Relaxed point defects in ZnBeSiO4 (R-3)

Each is one defect in a periodic cell, named by the atoms that it adds and removes. Nearby atoms may have rearranged, and its site needn't be the most stable one. Unless it was free, the lattice is the bulk crystal's, which may come from another functional.

Si in place of one O atom (Be12O47Si13Zn12, charge -1, atomic moments summing to 0.6 μB), loosely relaxed in r2SCAN:
84
Lattice="6.5467 3.7797 -5.8929 -6.5467 3.7797 -5.8929 0 7.5595 5.8929" pbc="T T T"
O 2.119 6.519 -9.369
O -1.844 6.381 -9.336
O -0.294 10.162 -9.134
Be -1.484 5.433 -8.106
Be 2.611 7.355 -8.102
O 1.93 8.941 -8.021
Be -1.223 10.069 -7.941
Be 1.137 5.181 -6.678
O -1.992 6.17 -6.68
O 2.254 6.504 -6.661
Be -2.654 7.798 -6.646
Be 1.492 9.713 -6.632
O -0.234 10.028 -6.579
O 0.175 5.332 -5.426
O -2.057 8.553 -5.38
O 1.864 8.798 -5.391
Zn -3.786 3.624 -5.335
O -1.901 3.79 -5.334
Si -1.442 5.361 -5.35
Si 2.646 7.373 -5.306
Si -1.194 9.929 -5.253
O 4.234 7.735 -5.221
O -2.283 11.149 -5.229
Zn 5.52 6.267 -5.091
Zn -1.578 12.959 -5.089
Si -5.902 4.389 -5.034
O 0.346 12.596 -4.882
O 4.136 4.83 -4.85
O -1.894 6.062 -3.967
O 2.157 6.667 -3.931
O -0.338 9.876 -3.883
Zn 1.088 5.033 -3.755
O -4.29 10.207 -3.775
O -0.2 2.482 -3.741
Zn -2.758 7.809 -3.739
Zn 1.614 9.75 -3.743
O 4.528 9.952 -3.676
O -4.624 7.458 -3.598
O 2.285 3.54 -3.516
Si 3.86 3.996 -3.493
Si -5.286 5.927 -3.464
O 2.337 11.52 -3.525
Si 1.231 12.726 -3.529
Si -3.845 11.093 -2.455
Si -1.173 2.471 -2.398
O -2.308 3.65 -2.379
O -2.263 11.556 -2.411
Si 5.051 9.172 -2.315
Zn -1.59 5.43 -2.152
Zn 2.586 7.251 -2.157
O 4.465 7.66 -2.161
O 0.239 12.685 -2.198
O 4.258 4.868 -2.143
Zn -1.126 10.006 -2.126
O 0.347 5.239 -1.978
O -2.131 8.332 -1.977
O 1.879 9.051 -1.962
O -4.045 10.168 -1.151
O -0.301 2.649 -1.062
O 4.675 9.951 -0.944
Zn 1.632 2.037 -0.751
Zn -5.449 8.882 -0.773
Zn 3.884 11.724 -0.758
O 2.263 3.902 -0.617
Si 1.162 5.118 -0.578
O -4.239 7.355 -0.606
Si -2.644 7.706 -0.567
Si 1.485 9.778 -0.575
O 1.973 11.337 -0.607
O 2.027 6.502 -0.484
O -0.137 9.799 -0.491
O -1.885 6.272 -0.446
Be 2.632 7.281 0.744
O 2.03 8.945 0.744
O 0.186 5.07 0.759
Be -1.525 5.378 0.802
O -2.197 8.596 0.759
Be -1.094 9.93 0.757
Be 1.077 5.088 2.177
Be -2.583 7.813 2.199
Be 1.513 9.664 2.18
O 1.845 8.693 3.382
O 0.13 5.318 3.453
O -1.971 8.609 3.453

Si in place of one O atom (Be12O47Si13Zn12, charge -3, atomic moments summing to 0.6 μB), loosely relaxed in r2SCAN:
84
Lattice="6.5467 3.7797 -5.8929 -6.5467 3.7797 -5.8929 0 7.5595 5.8929" pbc="T T T"
O -1.885 6.379 -9.387
O 1.996 6.527 -9.345
O -0.172 9.715 -9.246
Be -1.475 5.473 -8.129
Be 2.563 7.336 -8.082
Be -1.117 9.943 -8.023
O 1.84 8.87 -7.818
Be 1.118 5.047 -6.801
O -1.773 6.286 -6.78
O 2.285 6.427 -6.661
Be -2.62 7.791 -6.652
O -0.242 10.006 -6.564
Be 1.476 9.624 -6.474
O 0.198 5.064 -5.629
O -1.826 3.698 -5.427
Si -1.443 5.35 -5.384
Si 2.661 7.277 -5.29
O -2.086 8.544 -5.335
O 1.79 8.655 -5.272
O -2.321 11.141 -5.272
Zn -3.811 3.494 -5.161
O 4.243 7.711 -5.249
Si -1.237 9.91 -5.243
Zn 5.61 6.282 -5.071
Zn -1.599 12.942 -5.122
O 0.345 12.735 -5.042
O 4.333 4.75 -4.924
Si -3.879 5.717 -4.89
O -1.013 6.143 -3.979
O 2.289 6.501 -3.916
O -0.371 9.956 -3.874
Zn 0.847 5.132 -3.764
O -0.207 2.47 -3.737
Zn -2.652 7.452 -3.674
Zn 1.584 9.723 -3.698
O 4.37 9.917 -3.71
O -4.348 10.314 -3.731
O 2.264 3.646 -3.64
Si 3.852 4.021 -3.552
O 2.259 11.524 -3.609
Si 1.157 12.726 -3.635
Si -5.078 6.124 -3.197
O -4.956 7.746 -2.87
Si -1.237 2.433 -2.441
O -2.346 3.62 -2.403
Si -3.923 11.194 -2.391
O -2.333 11.599 -2.382
O 4.645 7.614 -2.296
Si 4.974 9.223 -2.339
O 0.182 12.603 -2.322
O 4.284 4.898 -2.208
Zn -1.769 5.515 -2.248
Zn 2.746 7.12 -2.149
Zn -1.192 10.056 -2.091
O 1.948 8.917 -2
O 0.205 5.13 -1.883
O -2.284 8.47 -1.913
O -4.273 10.35 -1.059
O -0.435 2.401 -1.045
Zn -5.378 8.717 -0.991
O 4.464 9.881 -0.953
Zn 1.487 2.2 -0.855
O 2.303 4.117 -0.825
O 2.002 11.247 -0.799
Zn 3.864 11.747 -0.798
Si 1.128 5.19 -0.575
Si 1.529 9.698 -0.643
O 1.911 6.624 -0.471
Si -2.63 7.683 -0.539
O -0.086 9.661 -0.541
O -1.769 6.321 -0.403
O -4.202 7.243 -0.395
O 2.068 8.981 0.74
Be -1.046 9.922 0.711
O 0.225 5.042 0.833
Be -1.546 5.367 0.801
Be 2.588 7.331 0.775
O -2.211 8.61 0.775
Be -2.671 7.807 2.145
Be 1.517 9.761 2.134
Be 1.016 5.287 2.295
O -2.047 8.574 3.382
O 1.815 8.814 3.355
O 0.003 5.73 3.464

Si in place of one Zn atom (Be12O48Si13Zn11, charge +2), loosely relaxed in r2SCAN:
84
Lattice="6.5467 3.7797 -5.8929 -6.5467 3.7797 -5.8929 0 7.5595 5.8929" pbc="T T T"
O -1.798 6.385 -9.353
O 2.019 6.562 -9.302
Be -1.509 5.423 -8.08
Be 2.574 7.337 -8.055
O 1.873 8.971 -8.134
Be -1.165 10.009 -8.038
O -2.071 6.159 -6.66
Be 1.529 9.728 -6.678
O -0.198 10.031 -6.689
Be 1.057 5.166 -6.638
O 2.212 6.488 -6.636
Be -2.607 7.808 -6.642
O 0.109 5.362 -5.383
O -1.996 8.556 -5.404
O 2.007 8.816 -5.422
Si -1.515 5.371 -5.305
Si 2.613 7.329 -5.289
Si -1.16 9.947 -5.322
O -2.289 11.133 -5.295
O -1.968 3.799 -5.236
O 4.329 7.489 -5.18
Zn -3.855 3.435 -5.085
Si 5.334 6.194 -5.108
Zn -1.58 12.905 -5.077
O 4.408 4.838 -4.911
O -4.699 5.217 -4.939
O 0.356 12.716 -4.887
O -1.98 6.097 -3.93
O 2.198 6.636 -3.898
O -0.306 9.94 -3.944
Zn 1.031 5.044 -3.724
O 6.277 6.153 -3.742
Zn -2.697 7.919 -3.72
Zn 1.628 9.754 -3.747
O 4.54 9.936 -3.695
O -4.319 10.287 -3.702
O -0.188 2.548 -3.568
O 2.362 3.626 -3.596
Si -5.096 6.009 -3.601
O -4.613 7.551 -3.577
Si 3.934 3.992 -3.501
O 2.318 11.545 -3.501
Si 1.182 12.728 -3.494
Si -3.898 11.172 -2.368
O -2.308 11.563 -2.365
Si -1.21 2.429 -2.283
O 4.57 7.594 -2.323
Si 5.084 9.151 -2.34
O -2.313 3.62 -2.205
O 4.354 4.886 -2.192
Zn -1.615 5.448 -2.165
O 0.192 12.649 -2.167
Zn 2.655 7.307 -2.126
Zn -1.077 10.067 -2.143
O 0.298 5.106 -1.933
O -2.186 8.45 -1.936
O 1.888 9.082 -1.934
O 4.673 9.889 -0.956
O -4.301 10.436 -0.985
Zn 3.759 11.587 -0.878
Zn 1.726 2.19 -0.79
Zn -5.446 8.863 -0.777
O -0.488 2.346 -0.701
O 2.295 4.002 -0.618
Si 1.168 5.189 -0.57
O -4.228 7.367 -0.623
Si -2.634 7.735 -0.552
O 1.979 6.586 -0.48
Si 1.449 9.767 -0.533
O 1.926 11.344 -0.53
O -1.879 6.283 -0.444
O -0.167 9.821 -0.437
O 0.2 5.095 0.777
Be -1.4 5.518 0.822
Be 2.619 7.329 0.78
O -2.218 8.619 0.79
O 2.02 8.969 0.799
Be -1.124 9.976 0.812
Be 1.117 5.193 2.199
Be -2.607 7.821 2.191
Be 1.534 9.734 2.201
O 0.152 5.307 3.449
O -1.974 8.573 3.47
O 1.839 8.819 3.461

Si in place of one Be atom (Be11O48Si13Zn12, charge +2), loosely relaxed in r2SCAN:
84
Lattice="6.5467 3.7797 -5.8929 -6.5467 3.7797 -5.8929 0 7.5595 5.8929" pbc="T T T"
O -1.826 6.345 -9.308
O 1.983 6.581 -9.327
O -0.145 9.838 -9.305
Be -1.517 5.395 -8.068
Be 2.649 7.276 -8.076
Si -1.17 9.967 -8.063
Be 1.095 5.175 -6.655
O -2.066 6.155 -6.652
O 2.247 6.491 -6.657
Be 1.746 9.698 -6.667
O -0.304 10.01 -6.672
Be -2.671 7.703 -6.553
O 0.125 5.36 -5.408
O -2.016 8.53 -5.387
O 1.874 8.795 -5.409
O -1.949 3.782 -5.306
Si -1.494 5.349 -5.314
Si 2.649 7.361 -5.314
O -2.305 11.131 -5.272
Zn 5.467 6.277 -5.221
O 4.241 7.745 -5.245
Si -1.227 9.928 -5.228
Zn -3.835 3.458 -5.094
Zn -1.617 12.934 -5.08
O 4.367 4.7 -4.917
O -4.719 5.228 -4.918
O 0.317 12.694 -4.898
O -1.966 6.055 -3.932
O 2.231 6.612 -3.939
O -0.312 9.924 -3.919
Zn 1.05 5.023 -3.765
Zn 1.643 9.785 -3.762
O -0.171 2.494 -3.732
Zn -2.67 7.86 -3.687
O 4.507 9.931 -3.707
O -4.334 10.26 -3.707
Si 3.903 3.94 -3.577
O -4.581 7.543 -3.567
O 2.33 3.591 -3.545
Si -4.999 5.984 -3.535
O 2.308 11.57 -3.539
Si 1.162 12.74 -3.51
Si -1.143 2.387 -2.403
Si 5.06 9.184 -2.367
Si -3.901 11.152 -2.38
O -2.309 11.535 -2.362
O -2.279 3.564 -2.345
O 4.508 7.556 -2.321
O 4.353 4.89 -2.208
O -4.502 5.182 -2.189
Zn -1.599 5.368 -2.154
Zn 2.42 7.273 -2.174
O 0.189 12.643 -2.173
Zn -1.068 10.08 -2.117
O 0.342 5.199 -1.969
O 1.941 9.102 -1.965
O -2.199 8.483 -1.945
O -0.281 2.424 -1.032
O 4.648 9.86 -0.974
O -4.322 10.439 -0.987
Zn 1.642 2.15 -0.826
Zn -5.445 8.881 -0.77
Zn 3.841 11.664 -0.824
O 2.289 3.971 -0.622
Si 1.16 5.161 -0.572
O -4.216 7.377 -0.614
Si -2.61 7.748 -0.565
Si 1.495 9.787 -0.56
O 1.961 11.354 -0.565
O -1.865 6.305 -0.484
O 1.998 6.554 -0.468
O -0.122 9.789 -0.481
O 0.192 5.058 0.766
Be -1.513 5.401 0.768
Be 2.591 7.327 0.781
O -2.214 8.629 0.771
O 2.061 8.968 0.762
Be -1.088 9.956 0.761
Be 1.105 5.159 2.175
Be -2.615 7.831 2.173
Be 1.524 9.702 2.169
O 0.118 5.209 3.445
O -1.958 8.542 3.428
O 1.865 8.791 3.409
